Relaxed surfaces of Na3KSb2Li2 (R-3m)

Miller indices refer to the conventional cell with roughly a = 5.1 Å, c = 25.1 Å. A slab's termination, or an adsorbate's site, needn't be the most stable one. Unless it was free, the lattice is the bulk crystal's, which may come from another functional.

A (0001) slab (4 K, 8 Li, 12 Na and 8 Sb atoms), relaxed in r2SCAN+rVV10 with the first 14 atoms held:
32
Lattice="5.1309 0 0 0 8.887 0 0 0 32.4199" pbc="T T F"
Li 0 2.962 12.909
Li 2.565 7.406 12.909
Sb 0 0 13.947
Sb 2.565 4.444 13.947
Na 2.565 1.481 15.03
Na 0 5.925 15.03
K 0 2.962 16.21
K 2.565 7.406 16.21
Na 0 0 17.39
Na 2.565 4.444 17.39
Sb 2.565 1.481 18.473
Sb 0 5.925 18.473
Li 0 2.962 19.511
Li 2.565 7.406 19.511
K 0 0.259 8.07
Na 2.565 3.534 8.543
Na 0 5.861 9.046
Sb 2.565 7.373 10
Sb 0 3 10.095
Li 2.565 4.614 11.171
Li 0 8.786 11.162
Na 2.565 1.485 11.543
Na 0 5.911 12.061
Na 2.565 4.458 20.359
Na 0 8.883 20.877
Li 0 5.755 21.249
Li 2.565 1.582 21.257
Sb 2.565 7.368 22.325
Sb 0 2.995 22.42
Na 2.565 4.507 23.373
Na 0 6.834 23.877
K 2.565 1.223 24.35

A (0001) slab (2 K, 4 Li, 6 Na and 4 Sb atoms), relaxed in r2SCAN+rVV10 with the first 6 atoms held:
16
Lattice="5.1309 0 0 -2.5655 4.4435 0 0 0 31.2403" pbc="T T F"
Li 0 2.962 12.909
Sb 0 0 13.947
Na 2.565 1.481 15.03
K 0 2.962 16.21
Na 0 0 17.39
Sb 2.565 1.481 18.473
K 0 0 7.416
Na 2.565 1.481 9.213
Sb 0 2.962 9.957
Li 0 0 11.025
Na 2.565 1.481 12.139
Li 0 2.962 19.514
Na 0 0 20.528
Li 2.565 1.481 21.62
Sb 0 2.962 22.306
Na 0 0 23.66

A (01-12) slab (6 K, 12 Li, 18 Na and 12 Sb atoms), relaxed in r2SCAN+rVV10 with the first 20 atoms held:
48
Lattice="8.9353 0 0 0 10.2619 0 0 0 28.1366" pbc="T T F"
K 2.994 0 11.972
Na 7.462 2.565 11.972
K 2.994 5.131 11.972
Na 7.462 7.696 11.972
Na 1.391 2.565 12.979
Na 1.391 7.696 12.979
Li 6.109 0 13.067
Li 6.109 5.131 13.067
Sb 8.813 0 14.017
Sb 8.813 5.131 14.017
Sb 4.638 2.565 14.12
Sb 4.638 7.696 14.12
Li 7.342 2.565 15.07
Li 7.342 7.696 15.07
Na 3.125 0 15.158
Na 3.125 5.131 15.158
Na 5.989 0 16.164
K 1.521 2.565 16.164
Na 5.989 5.131 16.164
K 1.521 7.696 16.164
K 3.436 5.137 8.091
Na 8.904 0.002 8.286
Na 8.912 5.133 8.389
Na 3.278 10.258 8.666
Li 7.392 2.553 9.221
Li 7.39 7.711 9.218
Sb 1.321 2.535 9.735
Sb 1.32 7.731 9.736
Sb 6.185 0 9.959
Sb 6.254 5.131 10.031
Na 4.523 2.579 10.606
Na 4.523 7.683 10.612
Li 8.819 10.26 11.082
Li 8.824 5.132 11.153
Li 4.628 2.565 16.984
Li 4.632 7.696 17.056
Na 8.928 0.014 17.53
Na 8.931 5.118 17.533
Sb 7.197 2.567 18.106
Sb 7.267 7.696 18.178
Sb 3.196 5.166 18.4
Sb 3.195 10.231 18.4
Li 6.06 5.146 18.918
Li 6.06 10.25 18.916
Na 1.239 7.696 19.472
Na 4.539 2.568 19.748
Na 4.547 7.699 19.853
K 1.08 2.568 20.049

A (01-15) slab (8 K, 16 Li, 24 Na and 16 Sb atoms), relaxed in r2SCAN+rVV10 with the first 22 atoms held:
64
Lattice="10.2619 0 0 2.5655 11.221 0 0 0 28.913" pbc="T T F"
Li 5.131 1.154 12.278
Li 10.262 1.154 12.278
Na 5.131 10.711 12.787
Na 10.262 10.711 12.787
Li 2.565 9.047 13.297
Li 7.696 9.047 13.297
Sb 5.131 7.29 13.725
Sb 10.262 7.29 13.725
Na 2.565 5.498 14.122
Na 7.696 5.498 14.122
K 5.131 3.634 14.457
K 10.262 3.634 14.457
Na 2.565 1.77 14.791
Na 7.696 1.77 14.791
Sb 2.565 11.2 15.188
Sb 7.696 11.2 15.188
Li 5.131 9.443 15.616
Li 10.262 9.443 15.616
Na 2.565 7.778 16.126
Na 7.696 7.778 16.126
Li 5.131 6.114 16.635
Li 10.262 6.114 16.635
Na 2.579 5.962 6.961
Na 7.684 5.965 6.965
K 10.263 9.368 7.74
Sb 5.131 5.461 8.503
Sb 10.262 5.701 8.593
Na 5.131 8.895 8.9
Na 5.125 2.334 9.435
Li 2.547 4.322 9.413
Li 7.712 4.322 9.416
Na 10.259 2.411 9.539
Li 2.554 0.535 10.217
Li 7.7 0.602 10.245
Sb 2.517 10.44 10.191
Sb 7.742 10.425 10.224
Na 10.261 8.38 10.745
K 2.912 7.042 10.855
K 7.353 7.026 10.865
Na 5.126 4.707 11.528
Na 10.265 4.899 11.545
Sb 2.55 2.881 11.843
Sb 7.712 2.912 11.863
Sb 7.681 4.357 17.05
Sb 2.581 4.388 17.07
Na 5.127 2.369 17.368
Na 10.267 2.561 17.385
K 8.04 0.242 18.048
K 2.219 0.226 18.058
Na 7.697 10.109 18.168
Li 2.576 6.733 18.696
Li 7.693 6.666 18.668
Sb 5.179 8.05 18.722
Sb 10.216 8.065 18.689
Na 5.133 4.858 19.374
Li 2.584 2.946 19.5
Li 7.681 2.947 19.497
Na 10.267 4.934 19.478
Na 2.566 9.594 20.013
Sb 5.131 1.567 20.32
Sb 10.262 1.807 20.41
K 7.695 9.122 21.173
Na 7.709 1.303 21.948
Na 2.552 1.306 21.952

A (01-18) slab (8 K, 16 Li, 24 Na and 16 Sb atoms), relaxed in r2SCAN+rVV10 with the first 16 atoms held:
64
Lattice="10.2619 0 0 0 14.5421 0 0 0 25.8635" pbc="T T F"
Li 2.565 9.037 12.818
Li 7.696 9.037 12.818
Sb 0 10.846 12.805
Sb 5.131 10.846 12.805
Na 2.565 12.681 12.829
Na 7.696 12.681 12.829
K 0 0.03 12.932
K 5.131 0.03 12.932
Na 0 7.301 12.932
Na 5.131 7.301 12.932
Na 2.565 1.92 13.034
Na 7.696 1.92 13.034
Li 2.565 5.564 13.045
Li 7.696 5.564 13.045
Sb 0 3.755 13.059
Sb 5.131 3.755 13.059
Na 2.735 9.437 7.651
Na 7.527 9.437 7.651
K 0 7.395 7.763
Sb 0 10.956 8.038
Na 0 14.106 8.106
Sb 5.131 11.132 8.176
Li 2.606 12.468 8.21
Li 7.656 12.468 8.21
Na 5.131 14.484 8.549
Na 5.131 6.973 9
K 3.166 3.676 10.223
K 7.096 3.676 10.223
Sb 2.487 14.517 10.217
Sb 7.775 14.517 10.217
Sb 2.493 7.366 10.417
Sb 7.769 7.366 10.417
Na 2.44 10.738 10.449
Na 7.822 10.738 10.449
Li 0 12.52 10.434
Na 0 1.817 10.454
Li 0 9.153 10.455
Li 5.131 9.375 10.459
Li 5.131 12.486 10.514
Na 0 5.554 10.624
Na 5.131 9.047 15.24
Li 0 2.115 15.35
Li 5.131 2.082 15.43
Na 2.691 3.863 15.414
Na 7.571 3.863 15.414
Li 0 5.226 15.404
Li 5.131 5.448 15.408
Sb 2.638 7.236 15.447
Sb 7.624 7.236 15.447
Na 5.131 12.784 15.41
Sb 2.644 0.084 15.646
Sb 7.618 0.084 15.646
K 1.965 10.925 15.641
K 8.297 10.925 15.641
Na 0 7.628 16.864
Na 0 0.117 17.314
Li 2.525 2.134 17.653
Li 7.737 2.134 17.653
Sb 0 3.469 17.688
Na 5.131 0.495 17.758
Sb 5.131 3.646 17.826
K 5.131 7.206 18.101
Na 2.396 5.165 18.213
Na 7.866 5.165 18.213
